Relaxed crystal structures

LiV3O4 (Pm-3m), relaxed in r2SCAN:
{"group": "Pm-3m", "cell": {"a": 4.179}, "sites": [["Li", "1a", 0, 0, 0], ["V", "3c", 0, 0.5, 0.5], ["O", "1b", 0.5, 0.5, 0.5], ["O", "3d", 0.5, 0, 0]]}

TiV3O4 (P-4m2), relaxed in r2SCAN:
{"group": "P-4m2", "cell": {"a": 4.24, "c": 4.322}, "sites": [["Ti", "1a", 0, 0, 0], ["V", "1b", 0.5, 0.5, 0], ["V", "2g", 0, 0.5, 0.4493], ["O", "1c", 0.5, 0.5, 0.5], ["O", "1d", 0, 0, 0.5], ["O", "2g", 0, 0.5, 0.9534]]}

VO (Fm-3m), relaxed in r2SCAN:
{"group": "Fm-3m", "cell": {"a": 4.297}, "sites": [["V", "4a", 0, 0, 0], ["O", "4b", 0.5, 0.5, 0.5]]}

LiV3O4 (R-3m), relaxed in r2SCAN:
{"group": "R-3m", "cell": {"a": 2.953, "c": 29.831}, "sites": [["Li", "3a", 0, 0, 0], ["V", "3b", 0, 0, 0.5], ["V", "6c", 0, 0, 0.2533], ["O", "6c", 0, 0, 0.3769], ["O", "6c", 0, 0, 0.1247]]}

GaV2O4 (Fd-3m), relaxed in r2SCAN:
{"group": "Fd-3m", "origin": 2, "cell": {"a": 8.358}, "sites": [["Ga", "8a", 0.125, 0.125, 0.125], ["V", "16d", 0.5, 0.5, 0.5], ["O", "32e", 0.2531, 0.2531, 0.2531]]}

Nb2VO3 (P4/mmm), relaxed in PBEsol:
{"group": "P4/mmm", "cell": {"a": 4.098, "c": 4.111}, "sites": [["V", "1c", 0.5, 0.5, 0], ["Nb", "2e", 0, 0.5, 0.5], ["O", "2f", 0, 0.5, 0], ["O", "1b", 0, 0, 0.5]]}
